Relaxed surfaces of YOsPa (Pnma)

Miller indices refer to the conventional cell with roughly a = 8.6 Å, b = 3.8 Å, c = 8.6 Å. A slab's termination, or an adsorbate's site, needn't be the most stable one. Unless it was free, the lattice is the bulk crystal's, which may come from another functional.

A (101) slab (8 Os, 8 Pa and 8 Y atoms), relaxed in r2SCAN:
24
Lattice="3.8031 0 0 0 12.2017 0 0 0 26.413" pbc="T T F"
Y 2.852 1.606 7.955
Os 0.951 11.48 8.061
Y 0.951 8.267 8.391
Pa 2.852 5.233 8.902
Os 0.951 3.541 9.5
Pa 2.852 10.897 9.647
Os 2.852 8.308 10.71
Pa 0.951 1.084 10.788
Pa 0.951 6.565 11.328
Y 2.852 3.81 11.99
Y 0.951 10.254 12.388
Os 2.852 0.536 12.597
Os 0.951 5.381 13.816
Y 2.852 7.864 14.025
Y 0.951 2.106 14.423
Pa 2.852 11.554 15.085
Pa 2.852 4.832 15.625
Os 0.951 9.811 15.703
Pa 0.951 7.221 16.766
Os 2.852 2.376 16.913
Pa 0.951 0.684 17.511
Y 2.852 9.851 18.022
Os 2.852 6.638 18.352
Y 0.951 4.31 18.458

A (201) slab (12 Os, 12 Pa and 12 Y atoms), relaxed in r2SCAN:
36
Lattice="3.8031 0 0 0 19.1171 0 0 0 28.3183" pbc="T T F"
Os 0.951 2.205 8.662
Y 2.852 4.455 8.789
Pa 2.852 0.608 9.051
Y 2.852 12.755 9.534
Pa 0.951 15.614 9.55
Os 2.852 17.221 10.115
Pa 2.852 7.396 10.843
Os 0.951 5.611 10.874
Y 0.951 10.264 11.24
Pa 0.951 2.881 11.312
Os 0.951 13.386 11.544
Y 0.951 18.522 11.884
Os 2.852 1.647 12.627
Y 2.852 15.65 12.634
Pa 2.852 12.404 13.211
Y 2.852 5.05 13.357
Os 2.852 9.705 13.496
Pa 0.951 7.83 13.574
Pa 2.852 18.84 14.744
Os 0.951 16.965 14.823
Y 0.951 2.503 14.961
Pa 0.951 14.266 15.107
Os 0.951 5.906 15.691
Y 0.951 11.019 15.684
Y 2.852 8.148 16.434
Os 2.852 13.284 16.774
Pa 2.852 4.672 17.007
Y 2.852 16.406 17.078
Os 2.852 1.942 17.444
Pa 0.951 0.156 17.475
Os 0.951 9.449 18.203
Pa 2.852 11.056 18.768
Y 0.951 13.915 18.785
Pa 0.951 6.944 19.268
Y 0.951 3.098 19.53
Os 2.852 5.348 19.657

A (100) slab (8 Os, 8 Pa and 8 Y atoms), relaxed in r2SCAN with the first 12 atoms held:
24
Lattice="3.8031 0 0 0 8.4967 0 0 0 31.9715" pbc="T T F"
Y 2.852 7.048 12.129
Y 0.951 1.449 12.657
Pa 0.951 4.667 13.7
Os 2.852 3.034 14.599
Os 0.951 7.283 14.565
Pa 2.852 0.419 15.464
Y 2.852 5.697 16.507
Y 0.951 2.8 17.035
Pa 0.951 8.078 18.078
Os 0.951 5.463 18.944
Os 2.852 1.214 18.977
Pa 2.852 3.829 19.843
Y 2.852 5.816 8.008
Y 0.951 2.83 8.379
Pa 0.951 8.162 9.378
Os 2.852 1.336 10.119
Os 0.951 5.424 10.125
Pa 2.852 3.84 11.126
Y 2.852 7.051 20.877
Y 0.951 1.462 21.33
Pa 0.951 4.697 22.807
Os 2.852 2.916 23.01
Os 0.951 7.548 23.064
Pa 2.852 0.451 24.099

A (210) slab (16 Os, 16 Pa and 16 Y atoms), relaxed in r2SCAN:
48
Lattice="8.4967 0 0 0 11.5992 0 0 0 25.5277" pbc="T T F"
Y 7.034 1.323 7.904
Y 5.711 7.123 7.904
Os 7.06 4.445 8.246
Os 5.685 10.245 8.246
Pa 4.723 3.818 8.428
Pa 8.022 9.617 8.428
Pa 3.733 0.57 8.558
Pa 0.515 6.37 8.558
Y 1.35 3.016 9.016
Y 2.899 8.816 9.016
Os 2.984 5.666 9.176
Os 1.264 11.465 9.176
Os 5.459 0.964 10.471
Os 7.286 6.764 10.471
Y 7.037 3.653 10.926
Y 5.708 9.452 10.926
Pa 8.015 0.345 11.192
Pa 4.731 6.144 11.192
Pa 3.794 2.947 11.448
Pa 0.455 8.746 11.448
Y 1.442 5.372 11.833
Y 2.807 11.171 11.833
Os 1.176 2.288 11.991
Os 3.072 8.088 11.991
Os 5.424 3.511 13.536
Os 7.321 9.311 13.536
Y 5.69 0.428 13.694
Y 7.055 6.227 13.694
Pa 8.042 2.853 14.08
Pa 4.703 8.653 14.08
Pa 3.766 5.455 14.336
Pa 0.482 11.254 14.336
Y 2.788 2.147 14.601
Y 1.46 7.946 14.601
Os 1.211 4.835 15.057
Os 3.038 10.635 15.057
Os 7.233 0.134 16.352
Os 5.512 5.934 16.352
Y 5.598 2.783 16.512
Y 7.147 8.583 16.512
Pa 7.982 5.229 16.97
Pa 4.763 11.029 16.97
Pa 0.475 1.982 17.1
Pa 3.773 7.782 17.1
Os 2.812 1.354 17.282
Os 1.437 7.154 17.282
Y 2.785 4.477 17.624
Y 1.463 10.276 17.624

A (102) slab (12 Os, 12 Pa and 12 Y atoms), relaxed in r2SCAN:
36
Lattice="3.8031 0 0 0 19.4665 0 0 0 26.5803" pbc="T T F"
Pa 0.951 19.326 7.851
Y 2.852 2.876 8.048
Pa 2.852 10.424 8.537
Y 2.852 6.691 8.781
Os 2.852 18.95 9.473
Os 0.951 4.284 9.587
Os 0.951 9.03 9.635
Os 2.852 14.082 9.567
Y 0.951 16.364 9.894
Pa 0.951 12.558 10.26
Y 0.951 1.574 10.925
Pa 2.852 4.482 11.369
Pa 0.951 7.133 11.633
Y 2.852 10.14 11.878
Pa 2.852 18.437 12.267
Y 2.852 14.617 12.394
Os 0.951 12.191 13.118
Os 2.852 2.516 13.281
Os 0.951 16.951 13.299
Os 2.852 7.276 13.463
Y 0.951 4.849 14.187
Pa 0.951 1.029 14.313
Y 0.951 9.327 14.702
Pa 2.852 12.333 14.947
Pa 0.951 14.985 15.211
Y 2.852 17.893 15.655
Pa 2.852 6.909 16.32
Y 2.852 3.102 16.686
Os 2.852 10.437 16.945
Os 0.951 5.385 17.013
Os 2.852 15.182 16.993
Os 0.951 0.516 17.107
Y 0.951 12.776 17.799
Pa 0.951 9.042 18.043
Y 0.951 16.59 18.532
Pa 2.852 0.14 18.729

A (301) slab (16 Os, 16 Pa and 16 Y atoms), relaxed in r2SCAN with the first 22 atoms held:
48
Lattice="3.8031 0 0 0 26.9525 0 0 0 25.9827" pbc="T T F"
Y 2.852 13.338 10.891
Pa 0.951 3.416 11.33
Os 0.951 6.171 11.3
Y 0.951 0.033 11.39
Pa 2.852 8.007 11.619
Pa 0.951 16.1 11.603
Y 2.852 24.074 11.832
Os 2.852 17.936 11.922
Pa 2.852 20.691 11.892
Y 0.951 10.769 12.332
Os 2.852 2.164 12.711
Os 0.951 13.908 13.271
Y 2.852 5.302 13.651
Pa 0.951 22.333 14.091
Os 0.951 25.087 14.06
Y 0.951 18.95 14.151
Pa 0.951 8.064 14.363
Pa 2.852 26.924 14.38
Y 2.852 16.038 14.593
Os 2.852 9.901 14.683
Pa 2.852 12.655 14.652
Y 0.951 2.734 15.092
Y 2.852 21.469 8.311
Pa 0.951 11.659 8.531
Pa 2.852 1.406 8.559
Os 0.951 3.003 8.565
Y 0.951 8.264 8.733
Os 0.951 14.231 8.819
Pa 2.852 15.992 8.761
Pa 0.951 24.286 8.766
Y 2.852 5.231 9.102
Os 2.852 25.853 9.473
Y 0.951 18.81 9.674
Os 2.852 10.271 9.757
Os 0.951 21.908 10.405
Os 2.852 21.116 15.577
Os 0.951 5.8 16.225
Y 2.852 24.214 16.309
Os 0.951 17.171 16.51
Y 0.951 10.84 16.881
Pa 0.951 0.08 17.222
Os 2.852 1.84 17.164
Y 2.852 7.808 17.249
Pa 2.852 18.738 17.217
Os 2.852 13.068 17.418
Pa 0.951 14.666 17.423
Pa 2.852 4.413 17.452
Y 0.951 21.555 17.671

A (100) slab (16 Os, 16 Pa and 16 Y atoms), relaxed in r2SCAN:
48
Lattice="3.8031 0 0 0 16.9934 0 0 0 33.5425" pbc="T T F"
Y 2.852 5.784 8.024
Y 0.951 2.734 8.399
Pa 0.951 8.361 9.349
Pa 0.951 16.417 9.427
Os 2.852 1.172 10.055
Os 0.951 5.396 10.066
Os 2.852 9.547 10.533
Os 0.951 14.123 10.538
Pa 2.852 12.339 10.805
Pa 2.852 3.81 11.088
Y 2.852 7.02 12.114
Y 2.852 15.571 12.253
Y 0.951 1.431 12.608
Y 0.951 9.96 12.721
Pa 0.951 4.639 13.686
Pa 0.951 13.179 13.673
Os 2.852 3.028 14.569
Os 0.951 7.254 14.571
Os 2.852 11.537 14.573
Os 0.951 15.787 14.647
Pa 2.852 0.432 15.475
Pa 2.852 8.909 15.461
Y 2.852 5.697 16.514
Y 2.852 14.183 16.512
Y 0.951 2.81 17.031
Y 0.951 11.296 17.028
Pa 0.951 8.085 18.082
Pa 0.951 16.561 18.067
Os 2.852 1.206 18.896
Os 0.951 5.457 18.969
Os 2.852 9.739 18.971
Os 0.951 13.965 18.974
Pa 2.852 3.814 19.87
Pa 2.852 12.354 19.856
Y 2.852 7.033 20.822
Y 2.852 15.562 20.935
Y 0.951 1.423 21.29
Y 0.951 9.974 21.429
Pa 0.951 13.184 22.455
Pa 0.951 4.654 22.737
Os 2.852 2.871 23.005
Os 0.951 7.446 23.009
Os 2.852 11.598 23.476
Os 0.951 15.822 23.488
Pa 2.852 0.576 24.116
Pa 2.852 8.632 24.194
Y 2.852 14.259 25.144
Y 0.951 11.209 25.519
